Relaxed structures from a DFT study of the gas-phase abstraction Ru(cymene)(tmm) + H → Ru(cyclo[C(CH(CH2)(CH3))CHCHC(CH3)CHCH])(tmm) + H2; cymene: p-cymene, tmm: trimethylenemethane

They can include metastable forms and fragments. Learned potentials proposed many of the starting structures.

A free molecule (14 C, 19 H and 1 Ru atoms, doublet), relaxed in ωB97X-D3(BJ):
34
pbc="F F F"
Ru 0.009 -0.497 -0.733
C 0.2 -0.805 3.042
H -0.044 -1.656 2.401
H 0.181 -0.934 4.128
C 0.79 0.429 2.44
H 1.87 0.235 2.266
C 0.683 1.643 3.376
H -0.373 1.891 3.566
H 1.165 2.528 2.931
H 1.168 1.437 4.343
C 0.203 0.754 1.078
C 1.034 1.275 0.032
H 2.106 1.38 0.209
C 0.511 1.592 -1.24
H 1.176 1.943 -2.03
C -0.876 1.355 -1.529
C -1.416 1.62 -2.908
H -0.664 1.379 -3.673
H -1.69 2.683 -3.018
H -2.311 1.012 -3.102
C -1.713 0.868 -0.498
H -2.762 0.655 -0.708
C -1.165 0.548 0.785
H -1.803 0.089 1.542
C 1.58 -1.969 -0.594
H 1.73 -2.399 0.402
H 2.497 -1.728 -1.142
C 0.425 -2.378 -1.347
C 0.232 -1.631 -2.559
H 1.112 -1.38 -3.16
H -0.692 -1.79 -3.125
C -0.766 -2.504 -0.552
H -1.716 -2.686 -1.064
H -0.679 -2.958 0.441

The reactants' complex (14 C, 21 H and 1 Ru atoms, doublet), relaxed in ωB97X-D3(BJ):
36
pbc="F F F"
Ru -0.205 0.35 -0.819
C -0.204 1.392 -2.711
H 0.472 2.251 -2.775
H -1.192 1.539 -3.16
C 0.366 0.073 -2.738
C -0.586 -0.973 -2.483
H -1.582 -0.89 -2.929
H -0.212 -1.995 -2.363
C 1.576 -0.049 -1.971
H 2.301 0.77 -2.012
H 2.006 -1.048 -1.836
C -2.473 2.73 -0.135
H -3.273 2.328 -0.773
H -2.938 3.251 0.718
H -1.905 3.468 -0.72
C -1.568 1.628 0.349
C -2.022 0.293 0.431
H -3.036 0.046 0.114
C -1.127 -0.755 0.826
H -1.482 -1.785 0.794
C 0.213 -0.487 1.185
C 1.191 -1.568 1.606
H 2.186 -1.225 1.273
C 1.214 -1.69 3.136
H 1.449 -0.725 3.612
H 1.967 -2.426 3.461
H 0.23 -2.019 3.511
C 0.923 -2.918 0.94
H -0.009 -3.376 1.311
H 1.74 -3.622 1.163
H 0.842 -2.808 -0.152
C 0.652 0.879 1.121
H 1.699 1.108 1.329
C -0.215 1.92 0.732
H 0.163 2.94 0.645
H 2.842 3.391 -0.679
